Relaxed structures: F-43m CdSe(110) on P63/mmc MoTe2(0001)

4 cells of CdSe(110) on 10 of MoTe2(0001), with [001] along [1-100]; the film is strained by +2.6% and +0.5% in the plane and −1.2% along its normal. The learned potential PET-MAD placed the film on the substrate, for up to three pairs of terminations. DFT then relaxed up to 6 Å on each side of the interface, with the rest of the substrate held and the rest of the film rigid, and the same atoms of each slab alone.

The interface (44 Cd, 40 Mo, 44 Se and 80 Te atoms), relaxed in r2SCAN+rVV10:
208
Lattice="0 6.1415 0 -17.7291 0 0 0 0 64" pbc="T T F"
Te -15.961 1.024 7.22
Te -12.415 1.024 7.22
Te -8.87 1.024 7.22
Te -5.324 1.024 7.22
Te -1.778 1.024 7.22
Te -14.188 4.094 7.22
Te -10.642 4.094 7.22
Te -7.097 4.094 7.22
Te -3.551 4.094 7.22
Te -0.005 4.094 7.22
Mo -14.19 2.048 9.009
Mo -10.644 2.048 9.009
Mo -7.099 2.048 9.009
Mo -3.553 2.048 9.009
Mo -0.007 2.048 9.009
Mo -15.963 5.119 9.009
Mo -12.417 5.119 9.009
Mo -8.871 5.119 9.009
Mo -5.326 5.119 9.009
Mo -1.78 5.119 9.009
Te -15.962 1.024 10.803
Te -12.416 1.024 10.803
Te -8.87 1.024 10.803
Te -5.325 1.024 10.803
Te -1.779 1.024 10.803
Te -14.189 4.094 10.803
Te -10.643 4.094 10.803
Te -7.098 4.094 10.803
Te -3.552 4.094 10.803
Te -0.006 4.094 10.803
Te -14.183 2.047 14.281
Te -10.637 2.047 14.281
Te -7.092 2.047 14.281
Te -3.546 2.047 14.281
Te 0 2.047 14.281
Te -15.956 5.118 14.281
Te -12.41 5.118 14.281
Te -8.865 5.118 14.281
Te -5.319 5.118 14.281
Te -1.773 5.118 14.281
Mo -15.956 1.024 16.076
Mo -12.41 1.024 16.076
Mo -8.865 1.024 16.076
Mo -5.319 1.024 16.076
Mo -1.773 1.024 16.076
Mo -14.183 4.094 16.076
Mo -10.637 4.094 16.076
Mo -7.092 4.094 16.076
Mo -3.546 4.094 16.076
Mo 0 4.094 16.076
Te -14.183 2.047 17.871
Te -10.637 2.047 17.871
Te -7.092 2.047 17.871
Te -3.546 2.047 17.871
Te 0 2.047 17.871
Te -15.956 5.118 17.871
Te -12.41 5.118 17.871
Te -8.865 5.118 17.871
Te -5.319 5.118 17.871
Te -1.773 5.118 17.871
Te -15.956 1.024 21.4
Te -12.41 1.024 21.4
Te -8.865 1.024 21.4
Te -5.319 1.024 21.4
Te -1.773 1.024 21.4
Te -14.183 4.094 21.4
Te -10.637 4.094 21.4
Te -7.092 4.094 21.4
Te -3.546 4.094 21.4
Te 0 4.094 21.4
Mo -14.183 2.047 23.196
Mo -10.637 2.047 23.196
Mo -7.092 2.047 23.196
Mo -3.546 2.047 23.196
Mo 0 2.047 23.196
Mo -15.956 5.118 23.196
Mo -12.41 5.118 23.196
Mo -8.865 5.118 23.196
Mo -5.319 5.118 23.196
Mo -1.773 5.118 23.196
Te -15.956 1.024 24.991
Te -12.41 1.024 24.991
Te -8.865 1.024 24.991
Te -5.319 1.024 24.991
Te -1.773 1.024 24.991
Te -14.183 4.094 24.991
Te -10.637 4.094 24.991
Te -7.092 4.094 24.991
Te -3.546 4.094 24.991
Te 0 4.094 24.991
Te -10.628 2.034 28.471
Te -7.084 2.014 28.473
Te -3.54 2.03 28.472
Te -17.723 2.056 28.469
Te -14.175 2.058 28.468
Te -15.95 5.138 28.454
Te -12.403 5.13 28.455
Te -8.857 5.115 28.458
Te -5.311 5.114 28.459
Te -1.767 5.127 28.456
Mo -17.721 4.118 30.248
Mo -14.178 4.121 30.248
Mo -10.633 4.091 30.242
Mo -7.085 4.07 30.237
Mo -3.536 4.087 30.242
Mo -15.948 1.031 30.261
Mo -12.406 1.024 30.265
Mo -8.861 1.008 30.278
Mo -5.309 1.007 30.28
Mo -1.762 1.021 30.268
Te -17.712 2.082 32.037
Te -14.182 2.084 32.034
Te -12.392 5.112 32.048
Te -8.848 5.08 32.032
Te -5.32 5.076 32.032
Te -1.778 5.108 32.048
Te -7.086 2.039 32.062
Te -10.646 2.059 32.052
Te -3.523 2.055 32.055
Te -15.95 5.128 32.058
Se -13.804 0.373 35.213
Se -9.378 0.419 35.248
Se -0.472 0.38 35.218
Se -4.904 0.425 35.253
Cd -7.143 1.655 35.703
Cd -16 1.613 35.812
Cd -11.604 1.633 35.771
Cd -2.676 1.641 35.762
Cd -13.781 5.08 37.408
Cd -9.345 5.089 37.409
Cd -4.934 5.091 37.41
Cd -0.501 5.081 37.408
Se -16.005 3.605 37.487
Se -11.569 3.604 37.48
Se -7.14 3.597 37.46
Se -2.713 3.605 37.479
Se -13.789 0.518 39.57
Se -9.356 0.519 39.575
Se -4.927 0.52 39.577
Se -0.494 0.518 39.571
Cd -16.006 2.003 39.619
Cd -11.571 2.005 39.614
Cd -7.142 2.013 39.604
Cd -2.711 2.006 39.613
Se -16.007 3.61 41.716
Se -11.575 3.61 41.716
Se -7.143 3.61 41.716
Se -2.71 3.61 41.716
Cd -13.791 5.101 41.716
Cd -9.359 5.101 41.716
Cd -4.927 5.101 41.716
Cd -0.495 5.101 41.716
Se -13.791 0.539 43.849
Se -9.359 0.539 43.849
Se -4.927 0.539 43.849
Se -0.494 0.539 43.849
Cd -16.008 2.03 43.849
Cd -11.575 2.03 43.849
Cd -7.143 2.03 43.849
Cd -2.711 2.03 43.849
Se -16.007 3.61 45.983
Se -11.575 3.61 45.983
Se -7.143 3.61 45.983
Se -2.71 3.61 45.983
Cd -13.791 5.101 45.983
Cd -9.359 5.101 45.983
Cd -4.927 5.101 45.983
Cd -0.495 5.101 45.983
Se -13.791 0.539 48.117
Se -9.359 0.539 48.117
Se -4.927 0.539 48.117
Se -0.494 0.539 48.117
Cd -16.008 2.03 48.117
Cd -11.575 2.03 48.117
Cd -7.143 2.03 48.117
Cd -2.711 2.03 48.117
Se -16.007 3.61 50.25
Se -11.575 3.61 50.25
Se -7.143 3.61 50.25
Se -2.71 3.61 50.25
Cd -13.791 5.101 50.25
Cd -9.359 5.101 50.25
Cd -4.927 5.101 50.25
Cd -0.495 5.101 50.25
Cd -16.003 1.993 52.332
Cd -11.57 1.993 52.332
Cd -7.138 1.993 52.332
Cd -2.706 1.993 52.332
Se -13.787 0.499 52.413
Se -9.355 0.499 52.413
Se -4.923 0.499 52.413
Se -0.49 0.499 52.413
Se -16.002 3.588 54.475
Se -11.57 3.588 54.475
Se -7.137 3.588 54.475
Se -2.705 3.588 54.475
Cd -13.784 5.075 54.614
Cd -9.352 5.075 54.614
Cd -4.92 5.075 54.614
Cd -0.487 5.075 54.614
Cd -16 1.55 56.102
Cd -11.568 1.55 56.102
Cd -7.136 1.55 56.102
Cd -2.704 1.55 56.102
Se -13.783 0.384 56.801
Se -9.351 0.384 56.801
Se -4.919 0.384 56.801
Se -0.486 0.384 56.801

The strained slab of F-43m CdSe(110) alone (44 Cd and 44 Se atoms), relaxed in r2SCAN+rVV10:
88
Lattice="0 6.1415 0 -17.7291 0 0 0 0 35.84" pbc="T T F"
Se -13.787 0.389 7.105
Se -9.354 0.388 7.105
Se -4.921 0.391 7.105
Se -0.489 0.39 7.104
Cd -16.004 1.557 7.8
Cd -11.57 1.554 7.801
Cd -7.137 1.557 7.802
Cd -2.706 1.556 7.801
Cd -13.788 5.082 9.292
Cd -9.356 5.082 9.292
Cd -4.923 5.082 9.29
Cd -0.491 5.082 9.291
Se -16.005 3.595 9.428
Se -11.573 3.593 9.429
Se -7.141 3.594 9.43
Se -2.708 3.594 9.428
Se -13.791 0.507 11.488
Se -9.359 0.507 11.488
Se -4.927 0.506 11.488
Se -0.495 0.508 11.488
Cd -16.006 2 11.567
Cd -11.574 1.999 11.568
Cd -7.141 1.999 11.568
Cd -2.709 1.999 11.567
Se -16.011 3.616 13.65
Se -11.579 3.616 13.65
Se -7.146 3.616 13.65
Se -2.714 3.616 13.65
Cd -13.795 5.108 13.65
Cd -9.363 5.108 13.65
Cd -4.931 5.108 13.65
Cd -0.498 5.108 13.65
Se -13.795 0.546 15.784
Se -9.363 0.546 15.784
Se -4.93 0.546 15.784
Se -0.498 0.546 15.784
Cd -16.011 2.037 15.784
Cd -11.579 2.037 15.784
Cd -7.147 2.037 15.784
Cd -2.714 2.037 15.784
Se -16.011 3.616 17.918
Se -11.579 3.616 17.918
Se -7.146 3.616 17.918
Se -2.714 3.616 17.918
Cd -13.795 5.108 17.918
Cd -9.363 5.108 17.918
Cd -4.931 5.108 17.918
Cd -0.498 5.108 17.918
Se -13.795 0.546 20.051
Se -9.363 0.546 20.051
Se -4.93 0.546 20.051
Se -0.498 0.546 20.051
Cd -16.011 2.037 20.051
Cd -11.579 2.037 20.051
Cd -7.147 2.037 20.051
Cd -2.714 2.037 20.051
Se -16.011 3.616 22.185
Se -11.579 3.616 22.185
Se -7.146 3.616 22.185
Se -2.714 3.616 22.185
Cd -13.795 5.108 22.185
Cd -9.363 5.108 22.185
Cd -4.931 5.108 22.185
Cd -0.498 5.108 22.185
Se -13.791 0.506 24.348
Se -9.358 0.506 24.348
Se -4.926 0.506 24.348
Se -0.494 0.506 24.348
Cd -16.006 2 24.267
Cd -11.574 2 24.267
Cd -7.142 2 24.267
Cd -2.709 2 24.267
Se -16.006 3.595 26.41
Se -11.573 3.595 26.41
Se -7.141 3.595 26.41
Se -2.709 3.595 26.41
Cd -13.788 5.081 26.549
Cd -9.356 5.081 26.549
Cd -4.923 5.081 26.549
Cd -0.491 5.081 26.549
Cd -16.004 1.557 28.037
Cd -11.572 1.557 28.037
Cd -7.14 1.557 28.037
Cd -2.707 1.557 28.037
Se -13.787 0.391 28.736
Se -9.355 0.391 28.736
Se -4.922 0.391 28.736
Se -0.49 0.391 28.736
